Trigonal K2HfI6 from first principles

This crystal was derived from Na2HfI6 (R-3; itself a constructed crystal) by replacing Na by K.

Method
Our DFT code relaxed the cell in r2SCAN+D3(BJ), with our DFT code's soft PAW datasets, plane waves to 500 eV, Gaussian smearing of 0.02 eV. That geometry also served for G0W0@PBEsol (VASP).

Computing times, on virtual CPUs of a shared AMD EPYC server
Method | k-points | One run
r2SCAN+D3(BJ) (our DFT code) | 4×4×4 | 63 s on 1 CPU
r2SCAN+D3(BJ) (VASP) | 4×4×4 | not given
r2SCAN (VASP) | 4×4×4 | not given
TASK (GPAW) | 4×4×4 | not given
HSE06+D3 (VASP) | 2×2×2 | not given
DD-r2SCANH (our DFT code) | 2×2×2 | 76 s on 1 CPU
G0W0@PBEsol (VASP) | 2×2×2 | not given
evGW0@r2SCAN (VASP) | 2×2×2 | not given
One run is the wall time to compute the 9-atom cell from scratch, at fixed geometry with those k-points, plus any analysis of its bands, orbitals and charges, which differs between methods. One run of DD-r2SCANH (our DFT code) leaves out the run for its permittivity. Semilocal runs correct the energies, forces and stresses of HSE06+D3 (VASP) for a coarse k-mesh, and a single run's time leaves them out.

An atom moved by 1.1 Å as the cell relaxed, so its bonds may not be those that it was built with. A machine-learned potential finds that this structure, once disturbed, distorts and gains at least 14 meV per atom. The G0W0@PBEsol gap is rough, as its basis and k-mesh aren't fully converged. Spin-orbit coupling is left out of the properties listed below, though the crystal holds I. The formation energy's elemental references include the I2 molecule.

Structure
The crystal is trigonal (R-3). Its primitive cell in JSON:
{"lattice_angstrom": [[4.0714, 2.3506, 6.4503], [-4.0714, 2.3506, 6.4503], [0.0, -4.7012, 6.4503]], "species": ["K", "K", "I", "I", "I", "I", "I", "I", "Hf"], "fractional": [[0.7314, 0.7314, 0.7314], [0.2686, 0.2686, 0.2686], [0.236, 0.6842, 0.8267], [0.764, 0.3158, 0.1733], [0.6842, 0.8267, 0.236], [0.3158, 0.1733, 0.764], [0.8267, 0.236, 0.6842], [0.1733, 0.764, 0.3158], [0.0, 0.0, 0.0]]}

Properties
Band gap (eV): r2SCAN+D3(BJ) gives 2.58, G0W0@PBEsol gives 3.88
Formation energy (eV/atom): r2SCAN+D3(BJ) gives −1.607
Volume per atom (Å³): r2SCAN+D3(BJ) gives 41.15

In r2SCAN+D3(BJ) the gap is nearly direct; the valence edge is mainly I p; the conduction edge is mainly Hf d. The self-consistent evGW0@r2SCAN in the program VASP gives a band gap of 4.40 eV. Local-orbital vdW-DF in the program SIESTA disagrees on the volume per atom, giving 45.25 Å³.

Stability
At 0 K, r2SCAN+D3(BJ) finds no imaginary vibration at the zone centre.